Relaxed structures: R-3c ScBO3(10-11) on P2/c ScNbO4(010)

2 cells of ScBO3(10-11) on 2 of ScNbO4(010), with [1-210] along [100]; the film is strained by +1.3% and −3.6% in the plane and +0.8% along its normal. The learned potential PET-MAD placed the film on the substrate, for up to three pairs of terminations. DFT then relaxed up to 6 Å on each side of the interface, with the rest of the substrate held and the rest of the film rigid, and the same atoms of each slab alone.

The interface (20 B, 16 Nb, 124 O and 36 Sc atoms), relaxed in r2SCAN+rVV10:
196
Lattice="4.8177 0 0 0.2033 10.1758 0 0 0 56" pbc="T T F"
O 3.614 2.811 6.648
O 1.344 4.837 6.647
O 3.716 7.899 6.648
O 1.446 9.924 6.647
Sc 4.837 1.281 7.3
Sc 4.939 6.369 7.3
Nb 2.477 3.823 7.709
Nb 2.579 8.911 7.709
O 3.496 0.254 8.283
O 1.362 2.305 8.288
O 3.597 5.342 8.283
O 1.464 7.393 8.288
O 3.542 2.808 9.421
O 1.423 4.832 9.42
O 3.644 7.896 9.421
O 1.524 9.92 9.42
Nb 2.436 1.275 9.928
Nb 2.538 6.363 9.928
Sc 0.078 3.816 10.615
Sc 0.18 8.904 10.615
O 3.683 0.456 11.056
O 1.183 2.088 11.057
O 3.785 5.544 11.056
O 1.284 7.176 11.057
O 3.739 3.017 12.309
O 1.231 4.614 12.309
O 3.841 8.105 12.309
O 1.333 9.702 12.309
Sc 0.025 1.272 12.704
Sc 0.127 6.36 12.704
Nb 2.485 3.816 13.46
Nb 2.587 8.904 13.46
O 3.47 0.313 13.907
O 1.399 2.231 13.907
O 3.571 5.401 13.907
O 1.5 7.319 13.907
O 3.521 2.857 15.098
O 1.45 4.775 15.098
O 3.622 7.944 15.098
O 1.551 9.863 15.098
Nb 2.434 1.272 15.545
Nb 2.536 6.36 15.545
Sc 0.076 3.816 16.301
Sc 0.178 8.904 16.301
O 3.688 0.473 16.696
O 1.181 2.071 16.696
O 3.79 5.561 16.696
O 1.282 7.158 16.696
O 3.739 3.017 17.982
O 1.231 4.614 17.982
O 3.841 8.105 17.982
O 1.333 9.702 17.982
Sc 0.025 1.272 18.376
Sc 0.127 6.36 18.376
Nb 2.485 3.816 19.132
Nb 2.587 8.904 19.132
O 3.47 0.313 19.579
O 1.399 2.231 19.579
O 3.571 5.401 19.579
O 1.5 7.319 19.579
O 3.521 2.857 20.771
O 1.45 4.775 20.771
O 3.622 7.944 20.771
O 1.551 9.863 20.771
Nb 2.434 1.272 21.218
Nb 2.536 6.36 21.218
Sc 0.076 3.816 21.974
Sc 0.178 8.904 21.974
O 3.688 0.473 22.369
O 1.181 2.071 22.369
O 3.79 5.561 22.369
O 1.282 7.158 22.369
O 3.745 3.021 23.603
O 1.241 4.631 23.644
O 3.844 8.089 23.657
O 1.327 9.691 23.681
Sc 4.839 1.286 24.032
Sc 4.941 6.348 24.053
Nb 2.495 3.812 24.773
Nb 2.565 8.841 24.808
O 3.476 0.276 25.23
O 1.453 2.202 25.162
O 1.545 7.258 25.237
O 3.675 5.315 25.302
O 3.601 2.766 26.3
O 1.52 4.73 26.484
O 3.68 7.945 26.48
O 1.58 9.798 26.51
Nb 2.525 1.191 26.808
Nb 2.582 6.354 26.981
Sc 4.763 3.896 27.42
Sc 0.196 8.809 27.723
O 1.226 2.15 27.787
O 3.768 0.515 28.073
O 3.803 5.535 28.079
O 1.403 7.223 28.066
O 3.797 3.068 29.226
Sc 0.325 1.492 29.451
O 1.453 9.706 29.553
O 4.229 8.516 29.831
O 1.552 3.074 30.211
B 2.924 3.187 30.292
B 0.65 8.811 30.302
O 2.055 5.682 31.149
O 4.285 0.721 31.195
Sc 2.936 9.489 31.18
Sc 0.475 4.533 31.324
O 3.519 3.337 31.525
O 1.196 8.387 31.477
O 1.654 0.949 32.136
B 2.802 6.027 32.212
O 4.189 6.091 32.157
B 0.287 0.957 32.286
O 1.076 3.705 33.104
O 3.591 8.817 33.065
Sc 2.754 2.44 33.245
Sc 0.463 7.513 33.246
O 2.18 6.332 33.428
O 4.49 1.257 33.468
O 1.525 9.07 34.241
B 2.901 9.075 34.24
B 0.378 3.975 34.266
O 3.822 3.964 34.259
O 2.043 1.651 35.093
O 4.554 6.739 35.093
Sc 0.307 0.415 35.25
Sc 2.818 5.503 35.25
O 1.081 4.265 35.407
O 3.591 9.353 35.407
B 2.739 1.944 36.248
B 0.432 7.032 36.248
O 4.118 1.956 36.25
O 1.811 7.044 36.25
O 3.499 4.73 37.101
O 1.192 9.818 37.101
Sc 0.367 3.478 37.256
Sc 2.877 8.566 37.256
O 2.057 2.233 37.411
O 4.567 7.321 37.411
O 1.435 5.001 38.262
B 2.815 5.013 38.264
B 0.507 10.101 38.264
O 3.946 10.089 38.262
O 4.473 2.692 39.106
O 2.166 7.78 39.106
Sc 2.737 1.455 39.262
Sc 0.43 6.543 39.262
O 1 0.217 39.42
O 3.51 5.305 39.42
B 0.351 2.985 40.261
O 1.73 2.997 40.263
B 2.861 8.073 40.261
O 4.241 8.085 40.263
O 3.418 0.683 41.114
O 1.111 5.771 41.114
Sc 2.797 4.519 41.269
Sc 0.489 9.607 41.269
O 4.487 3.273 41.424
O 2.179 8.361 41.424
O 1.354 0.954 42.275
B 2.734 0.966 42.277
O 3.865 6.042 42.275
B 0.427 6.054 42.277
O 2.085 3.733 43.118
O 4.596 8.82 43.118
Sc 0.349 2.496 43.275
Sc 2.859 7.584 43.275
O 3.429 1.258 43.432
O 1.122 6.346 43.432
B 2.776 4.016 44.281
O 4.155 4.016 44.296
B 0.473 9.113 44.258
O 1.846 9.108 44.308
O 0.968 1.614 45.003
O 3.528 6.777 45.099
Sc 2.694 0.474 45.303
Sc 0.409 5.565 45.318
O 2.081 4.282 45.443
O 4.594 9.406 45.42
B 0.345 1.951 46.168
B 2.921 7.084 46.32
O 3.805 1.926 46.352
O 1.534 7.025 46.38
O 4.487 4.761 47.103
O 1.17 2.212 47.225
Sc 0.431 8.575 47.154
O 2.224 9.826 47.241
Sc 2.776 3.631 47.339
O 3.671 7.445 47.374
B 0.257 4.267 48.261
B 2.729 0.074 48.355
O 4.321 10.046 48.425
O 1.532 4.492 48.591
Sc 0.353 1.533 48.917
O 4.255 3.339 48.938
O 2.141 0.785 49.358

The strained slab of R-3c ScBO3(10-11) alone (20 B, 60 O and 20 Sc atoms), relaxed in r2SCAN+rVV10:
100
Lattice="4.8177 0 0 0.2033 10.1758 0 0 0 33.6" pbc="T T F"
O 3.335 2.091 6.718
Sc 0.326 1.366 7.125
O 1.432 9.729 7.142
O 4.153 8.563 7.489
B 2.753 2.812 7.72
O 1.361 3.02 7.652
B 0.61 8.799 7.818
O 2.013 5.622 8.691
Sc 2.906 9.454 8.721
O 4.321 0.689 8.824
O 3.458 3.245 8.831
Sc 0.433 4.499 8.902
O 1.207 8.31 8.976
O 1.68 0.978 9.711
B 2.764 5.989 9.745
O 4.152 6.049 9.686
B 0.32 0.953 9.887
O 1.088 3.669 10.642
O 3.599 8.793 10.62
Sc 0.456 7.51 10.75
Sc 2.787 2.431 10.765
O 2.157 6.298 10.966
O 4.511 1.283 11.052
B 0.394 3.962 11.806
O 3.837 3.968 11.758
O 1.527 9.06 11.772
B 2.906 9.058 11.784
O 2.051 1.642 12.633
O 4.562 6.73 12.633
Sc 0.315 0.406 12.789
Sc 2.826 5.493 12.789
O 1.088 4.255 12.947
O 3.599 9.343 12.947
B 2.747 1.935 13.788
O 4.126 1.947 13.79
B 0.439 7.023 13.788
O 1.819 7.035 13.79
O 3.507 4.721 14.641
O 1.2 9.809 14.641
Sc 0.375 3.469 14.796
Sc 2.885 8.557 14.796
O 2.065 2.224 14.951
O 4.575 7.311 14.951
O 1.443 4.992 15.802
B 2.822 5.004 15.804
B 0.515 10.092 15.804
O 3.954 10.08 15.802
O 4.481 2.683 16.645
O 2.174 7.771 16.645
Sc 2.745 1.446 16.802
Sc 0.438 6.534 16.802
O 1.007 0.208 16.959
O 3.518 5.296 16.959
B 0.358 2.976 17.8
O 1.738 2.988 17.802
B 2.869 8.064 17.8
O 4.249 8.075 17.802
O 3.426 0.674 18.653
O 1.119 5.761 18.653
Sc 2.804 4.51 18.808
Sc 0.497 9.598 18.808
O 4.494 3.264 18.964
O 2.187 8.352 18.964
O 1.362 0.945 19.814
B 2.742 0.957 19.816
B 0.434 6.045 19.816
O 3.873 6.033 19.814
O 2.093 3.723 20.658
O 4.603 8.811 20.658
Sc 0.357 2.487 20.814
Sc 2.867 7.575 20.814
O 3.437 1.249 20.972
O 1.13 6.337 20.972
B 2.784 4.006 21.821
O 4.162 4.007 21.836
B 0.481 9.104 21.798
O 1.854 9.099 21.848
O 0.976 1.605 22.543
O 3.536 6.768 22.638
Sc 2.701 0.465 22.843
Sc 0.416 5.556 22.857
O 2.089 4.273 22.983
O 4.602 9.397 22.96
B 0.352 1.942 23.707
O 3.813 1.917 23.892
O 1.542 7.016 23.919
B 2.929 7.075 23.86
O 4.495 4.752 24.642
Sc 0.438 8.566 24.693
O 1.178 2.202 24.765
O 2.232 9.817 24.781
Sc 2.784 3.622 24.878
O 3.679 7.436 24.914
B 0.265 4.258 25.8
B 2.737 0.065 25.895
O 4.329 10.037 25.965
O 1.54 4.483 26.131
Sc 0.361 1.524 26.457
O 4.263 3.33 26.478
O 2.149 0.776 26.898
